Relaxed structures: R-3m LaCuO2(01-12) on F-43m GaAs(100)

4 cells of LaCuO2(01-12) on 6 of GaAs(100), with [2-1-10] along [01-1]; the film is strained by +4.3% and −1.0% in the plane and −1.2% along its normal. The learned potential PET-MAD placed the film on the substrate, for up to three pairs of terminations. DFT then relaxed up to 6 Å on each side of the interface, with the rest of the substrate held and the rest of the film rigid, and the same atoms of each slab alone.

The interface (48 As, 24 Cu, 48 Ga, 24 La and 48 O atoms), relaxed in r2SCAN+rVV10:
192
Lattice="0 7.9899 0 -11.9848 -3.9949 0 0 0 51.84" pbc="T T F"
Ga -7.989 -0.001 6.625
Ga -3.994 3.994 6.625
Ga 0.001 7.989 6.625
As -7.993 -2.287 6.719
As -3.998 1.708 6.719
As -7.996 2.286 6.72
As -0.006 2.286 6.72
As -0.003 5.703 6.719
As -4.001 6.281 6.72
Ga -9.991 -2 8.227
Ga -5.997 -1.999 8.226
Ga -9.992 1.996 8.226
Ga -5.996 1.995 8.227
Ga -2.002 1.996 8.226
Ga -2.001 5.99 8.227
As -9.986 -0.004 9.673
As -5.995 -0.003 9.675
As -1.996 -0.004 9.673
As -9.99 3.992 9.675
As -5.991 3.991 9.673
As -2 3.992 9.675
Ga -7.99 0 11.082
Ga -3.995 0 11.082
Ga 0 0 11.082
Ga -7.99 3.995 11.082
Ga -3.995 3.995 11.082
Ga 0 3.995 11.082
As -7.99 -1.998 12.494
As -7.99 1.998 12.494
As -3.995 1.998 12.494
As 0 1.998 12.494
As -3.995 5.992 12.494
As 0 5.992 12.494
Ga -9.987 -1.998 13.907
Ga -5.992 -1.997 13.907
Ga -9.987 1.997 13.907
Ga -5.992 1.998 13.907
Ga -1.997 1.998 13.907
Ga -1.997 5.992 13.907
As -9.987 0 15.319
As -5.992 0 15.319
As -1.997 0 15.319
As -9.987 3.995 15.319
As -5.992 3.995 15.319
As -1.997 3.995 15.319
Ga -7.99 0 16.732
Ga -3.995 0 16.732
Ga 0 0 16.732
Ga -7.99 3.995 16.732
Ga -3.995 3.995 16.732
Ga 0 3.995 16.732
As -7.99 -1.998 18.144
As -7.99 1.998 18.144
As -3.995 1.998 18.144
As 0 1.998 18.144
As -3.995 5.992 18.144
As 0 5.992 18.144
Ga -9.987 -1.998 19.556
Ga -5.992 -1.997 19.556
Ga -9.987 1.997 19.556
Ga -5.992 1.998 19.556
Ga -1.997 1.998 19.556
Ga -1.997 5.992 19.556
As -9.987 0 20.969
As -5.992 0 20.969
As -1.997 0 20.969
As -9.987 3.995 20.969
As -5.992 3.995 20.969
As -1.997 3.995 20.969
Ga -7.988 0.016 22.369
Ga -4.004 -0.008 22.407
Ga -0.006 0.009 22.393
Ga -7.987 3.991 22.354
Ga -3.99 3.988 22.401
Ga -0.004 3.99 22.374
As -7.985 -2.003 23.727
As -7.967 2.017 23.76
As -4.019 1.994 23.831
As -0.035 2.017 23.827
As -4.019 5.976 23.83
As -0.002 5.979 23.801
Ga -9.927 -1.993 25.175
Ga -6.07 -2.019 25.229
Ga -9.924 2.033 25.194
Ga -2.067 1.934 25.305
Ga -6.031 1.983 25.258
Ga -2.016 5.989 25.258
Ga -11.982 -0.012 26.304
As -6.237 -0.019 26.641
As -10.297 4.03 26.587
As -9.704 0.018 26.677
As -5.94 3.997 26.717
As -1.736 -0.043 26.766
As -2.24 3.974 26.83
Ga -3.975 -0.447 27.345
Ga -8.185 4.065 27.642
O -4.218 6.511 28.906
O -4.323 1.936 29.321
O -10.271 2.146 29.448
O -10.207 -1.992 29.465
La -11.594 4.093 29.584
Cu -8.469 -2.226 29.682
La -11.422 0.079 29.709
Cu -8.559 2.473 29.711
Cu -2.586 6.254 29.669
La -5.808 0.251 29.76
Cu -2.608 2.019 29.803
La -5.19 4.112 29.754
O -6.775 -2.038 30.275
O -0.887 2.142 30.28
O -6.868 2.401 30.303
O -0.941 6.013 30.306
O -11.45 4.096 32.013
O -11.403 0.1 32.059
O -5.494 0.146 32.072
O -5.389 4.14 32.137
La -6.763 -1.889 32.716
Cu -9.739 0.123 32.716
Cu -3.792 0.13 32.685
La -0.764 2.093 32.673
La -6.754 2.181 32.749
Cu -9.771 4.111 32.656
La -0.762 6.111 32.675
Cu -3.72 4.123 32.769
O -8.062 0.142 33.331
O -2.116 0.113 33.329
O -8.1 4.132 33.333
O -2.041 4.105 33.354
O -6.644 -1.863 35.124
O -6.644 2.132 35.124
O -0.651 2.132 35.124
O -0.651 6.127 35.124
Cu -10.95 -1.88 35.756
La -7.951 0.118 35.759
La -1.959 0.118 35.759
Cu -10.95 2.114 35.756
Cu -4.958 2.114 35.756
La -7.951 4.113 35.759
La -1.959 4.113 35.759
Cu -4.958 6.109 35.756
O -9.266 -1.894 36.393
O -9.266 2.101 36.393
O -3.274 2.1 36.393
O -3.274 6.096 36.393
O -7.844 0.135 38.176
O -1.852 0.135 38.176
O -7.844 4.13 38.176
O -1.852 4.13 38.176
La -9.152 -1.879 38.811
Cu -6.158 0.117 38.808
Cu -0.166 0.117 38.808
La -9.152 2.116 38.811
La -3.159 2.116 38.811
Cu -6.158 4.112 38.808
Cu -0.166 4.112 38.808
La -3.159 6.111 38.811
O -10.467 0.103 39.445
O -4.474 0.103 39.445
O -10.467 4.098 39.445
O -4.474 4.098 39.445
O -9.084 -1.887 41.219
O -9.084 2.108 41.219
O -3.092 2.108 41.219
O -3.092 6.103 41.219
Cu -7.405 -1.883 41.856
La -10.373 0.112 41.864
La -4.38 0.112 41.864
Cu -7.405 2.112 41.856
Cu -1.413 2.112 41.856
La -10.373 4.107 41.864
La -4.38 4.107 41.864
Cu -1.413 6.107 41.856
O -11.717 -1.885 42.504
O -5.724 -1.885 42.504
O -11.717 2.11 42.504
O -5.724 2.11 42.504
O -10.289 0.113 44.238
O -4.297 0.113 44.238
O -10.289 4.108 44.238
O -4.297 4.108 44.238
Cu -8.561 0.115 44.723
Cu -2.569 0.115 44.723
Cu -8.561 4.11 44.723
Cu -2.569 4.11 44.723
La -11.719 -1.886 44.825
La -5.727 -1.886 44.825
La -11.719 2.109 44.825
La -5.727 2.109 44.825
O -6.869 0.107 45.276
O -0.876 0.107 45.276
O -6.869 4.102 45.276
O -0.876 4.102 45.276

The strained slab of R-3m LaCuO2(01-12) alone (24 Cu, 24 La and 48 O atoms), relaxed in r2SCAN+rVV10:
96
Lattice="0 7.9899 0 -11.9848 -3.9949 0 0 0 30.24" pbc="T T F"
O -10.349 -1.874 7.087
O -10.349 2.121 7.087
O -4.356 2.121 7.087
O -4.356 6.116 7.087
Cu -8.661 -1.873 7.647
La -11.491 0.125 7.574
La -5.499 0.125 7.574
Cu -8.661 2.122 7.647
Cu -2.668 2.122 7.647
La -11.491 4.12 7.574
La -5.499 4.12 7.574
Cu -2.668 6.116 7.647
O -6.942 -1.873 8.141
O -6.942 2.122 8.141
O -0.949 2.122 8.141
O -0.949 6.117 8.141
O -11.485 0.125 9.894
O -5.492 0.125 9.894
O -11.485 4.119 9.894
O -5.492 4.119 9.894
La -6.846 -1.873 10.534
Cu -9.807 0.125 10.532
Cu -3.814 0.125 10.532
La -6.846 2.122 10.534
La -0.854 2.122 10.534
Cu -9.807 4.12 10.532
Cu -3.814 4.12 10.532
La -0.854 6.117 10.534
O -8.138 0.125 11.176
O -2.146 0.125 11.176
O -8.138 4.12 11.176
O -2.146 4.12 11.176
O -6.746 -1.865 12.961
O -6.746 2.13 12.961
O -0.753 2.13 12.961
O -0.753 6.125 12.961
Cu -11.052 -1.882 13.593
La -8.053 0.117 13.596
La -2.061 0.117 13.596
Cu -11.052 2.113 13.593
Cu -5.06 2.113 13.593
La -8.053 4.111 13.596
La -2.061 4.111 13.596
Cu -5.06 6.108 13.593
O -9.368 -1.896 14.23
O -9.368 2.099 14.23
O -3.376 2.099 14.23
O -3.376 6.094 14.23
O -7.946 0.133 16.013
O -1.954 0.133 16.013
O -7.946 4.128 16.013
O -1.954 4.128 16.013
La -9.253 -1.881 16.648
Cu -6.26 0.115 16.645
Cu -0.268 0.115 16.645
La -9.253 2.114 16.648
La -3.261 2.114 16.648
Cu -6.26 4.11 16.645
Cu -0.268 4.11 16.645
La -3.261 6.109 16.648
O -10.569 0.101 17.282
O -4.576 0.101 17.282
O -10.569 4.096 17.282
O -4.576 4.096 17.282
O -9.186 -1.888 19.056
O -9.186 2.107 19.056
O -3.194 2.107 19.056
O -3.194 6.101 19.056
Cu -7.507 -1.884 19.693
La -10.474 0.11 19.701
La -4.482 0.11 19.701
Cu -7.507 2.111 19.693
Cu -1.515 2.111 19.693
La -10.474 4.105 19.701
La -4.482 4.105 19.701
Cu -1.515 6.105 19.693
O -11.819 -1.887 20.34
O -5.826 -1.887 20.34
O -11.819 2.108 20.34
O -5.826 2.108 20.34
O -10.391 0.111 22.074
O -4.398 0.111 22.074
O -10.391 4.106 22.074
O -4.398 4.106 22.074
Cu -8.663 0.114 22.559
Cu -2.671 0.114 22.559
Cu -8.663 4.108 22.559
Cu -2.671 4.108 22.559
La -11.821 -1.887 22.662
La -5.829 -1.887 22.662
La -11.821 2.108 22.662
La -5.829 2.108 22.662
O -6.971 0.106 23.113
O -0.978 0.106 23.113
O -6.971 4.101 23.113
O -0.978 4.101 23.113

The interface (48 As, 24 Cu, 48 Ga, 24 La and 48 O atoms), relaxed in r2SCAN+rVV10:
192
Lattice="0 7.9899 0 -11.9848 -3.9949 0 0 0 56" pbc="T T F"
As -7.987 -2.018 7.405
As -11.982 1.977 7.405
As -3.993 1.977 7.405
Ga -9.488 -2.001 9.191
Ga -6.496 -2.001 9.197
Ga -10.491 1.994 9.197
Ga -5.493 1.994 9.191
Ga -2.501 1.994 9.197
Ga -1.498 5.989 9.191
As -9.986 -0.004 10.518
As -5.993 -0.001 10.517
As -1.997 -0.004 10.518
As -9.988 3.994 10.517
As -5.992 3.991 10.518
As -1.998 3.994 10.517
Ga -3.996 -0.021 11.949
Ga -7.991 3.974 11.949
Ga -0.001 3.974 11.949
Ga -7.99 0.022 11.95
Ga 0 0.022 11.95
Ga -3.995 4.017 11.95
As -7.99 -1.998 13.365
As -7.99 1.998 13.365
As -3.995 1.998 13.365
As 0 1.998 13.365
As -3.995 5.992 13.365
As 0 5.992 13.365
Ga -9.987 -1.998 14.777
Ga -5.992 -1.997 14.777
Ga -9.987 1.997 14.777
Ga -5.992 1.998 14.777
Ga -1.997 1.998 14.777
Ga -1.997 5.992 14.777
As -9.987 0 16.19
As -5.992 0 16.19
As -1.997 0 16.19
As -9.987 3.995 16.19
As -5.992 3.995 16.19
As -1.997 3.995 16.19
Ga -7.99 0 17.602
Ga -3.995 0 17.602
Ga 0 0 17.602
Ga -7.99 3.995 17.602
Ga -3.995 3.995 17.602
Ga 0 3.995 17.602
As -7.99 -1.998 19.015
As -7.99 1.998 19.015
As -3.995 1.998 19.015
As 0 1.998 19.015
As -3.995 5.992 19.015
As 0 5.992 19.015
Ga -9.987 -1.998 20.427
Ga -5.992 -1.997 20.427
Ga -9.987 1.997 20.427
Ga -5.992 1.998 20.427
Ga -1.997 1.998 20.427
Ga -1.997 5.992 20.427
As -9.987 0 21.839
As -5.992 0 21.839
As -1.997 0 21.839
As -9.987 3.995 21.839
As -5.992 3.995 21.839
As -1.997 3.995 21.839
Ga -7.99 0 23.252
Ga -3.995 0 23.252
Ga 0 0 23.252
Ga -7.99 3.995 23.252
Ga -3.995 3.995 23.252
Ga 0 3.995 23.252
As -11.928 1.997 24.649
As -4.03 1.997 24.648
As -11.943 -1.998 24.651
As -7.981 -1.998 24.688
As -8.003 1.997 24.737
As -4.045 5.992 24.652
Ga -1.986 5.99 25.941
Ga -2.001 1.996 25.976
Ga -9.963 -1.999 26.125
Ga -6.015 -2 26.155
Ga -10.019 1.995 26.206
Ga -5.97 1.997 26.155
As -1.978 -0.018 27.326
As -1.979 4.01 27.328
As -9.975 -0.051 27.643
As -5.964 -0.003 27.622
As -9.975 4.041 27.641
As -5.966 3.994 27.625
Ga -3.838 -0.476 28.813
Ga -0.116 0.455 28.816
Ga -0.116 3.536 28.819
Ga -3.84 4.471 28.815
Ga -7.963 0.555 28.991
Ga -7.965 3.438 28.994
As -1.147 1.994 30.293
As -3.31 5.994 30.539
As -8.297 1.996 30.873
O -10.262 -0.018 32.496
O -10.261 3.957 32.5
O -4.271 0.05 32.628
O -4.272 3.888 32.604
La -11.477 1.968 32.936
La -11.372 -2.025 32.997
Cu -8.552 0.031 32.974
La -5.513 1.97 32.953
Cu -8.549 3.901 32.971
La -5.406 5.963 33.015
Cu -2.559 0.016 33.081
Cu -2.56 3.92 33.067
O -6.878 -0.09 33.596
O -0.846 -0.029 33.59
O -6.876 4.025 33.598
O -0.851 3.967 33.59
O -11.36 1.967 35.273
O -5.402 1.969 35.323
O -11.366 -2.026 35.369
O -5.357 5.962 35.351
Cu -9.692 1.966 35.943
Cu -9.693 -2.026 36.014
La -6.708 -0.028 35.98
La -0.718 -0.028 35.974
Cu -3.715 1.967 35.962
La -6.709 3.962 35.982
La -0.72 3.963 35.973
Cu -3.681 5.963 35.991
O -8.014 -2.028 36.628
O -8.033 1.966 36.622
O -2.044 1.966 36.617
O -2.009 5.963 36.627
O -6.585 -0.022 38.407
O -0.592 -0.022 38.407
O -6.585 3.973 38.407
O -0.592 3.973 38.407
La -7.892 -2.036 39.041
Cu -10.891 -0.04 39.039
Cu -4.899 -0.04 39.039
La -7.892 1.959 39.041
La -1.899 1.959 39.041
Cu -10.891 3.955 39.039
Cu -4.899 3.955 39.039
La -1.899 5.954 39.041
O -9.207 -0.053 39.675
O -3.215 -0.053 39.675
O -9.207 3.941 39.675
O -3.215 3.941 39.675
O -7.785 -2.019 41.459
O -7.785 1.976 41.459
O -1.793 1.976 41.459
O -1.793 5.971 41.459
La -9.092 -0.038 42.093
La -3.1 -0.038 42.093
Cu -6.099 1.958 42.091
Cu -0.106 1.958 42.091
La -9.092 3.957 42.093
La -3.1 3.957 42.093
Cu -6.099 5.953 42.091
Cu -0.106 5.953 42.091
O -10.408 -2.051 42.727
O -10.408 1.944 42.727
O -4.415 1.944 42.727
O -4.415 5.939 42.727
O -9.025 -0.046 44.502
O -3.033 -0.046 44.502
O -9.025 3.949 44.502
O -3.033 3.949 44.502
La -10.313 -2.042 45.146
Cu -7.346 -0.042 45.139
Cu -1.354 -0.042 45.139
La -10.313 1.953 45.146
La -4.321 1.953 45.146
Cu -7.346 3.953 45.139
Cu -1.354 3.953 45.139
La -4.321 5.947 45.146
O -11.657 -0.044 45.786
O -5.665 -0.044 45.786
O -11.657 3.951 45.786
O -5.665 3.951 45.786
O -10.23 -2.041 47.52
O -10.23 1.954 47.52
O -4.237 1.954 47.52
O -4.237 5.949 47.52
Cu -8.502 -2.039 48.005
Cu -8.502 1.956 48.005
Cu -2.509 1.956 48.005
Cu -2.509 5.951 48.005
La -11.66 -0.045 48.108
La -5.668 -0.045 48.108
La -11.66 3.95 48.108
La -5.668 3.95 48.108
O -6.809 -2.047 48.559
O -6.809 1.948 48.559
O -0.817 1.948 48.559
O -0.817 5.943 48.559
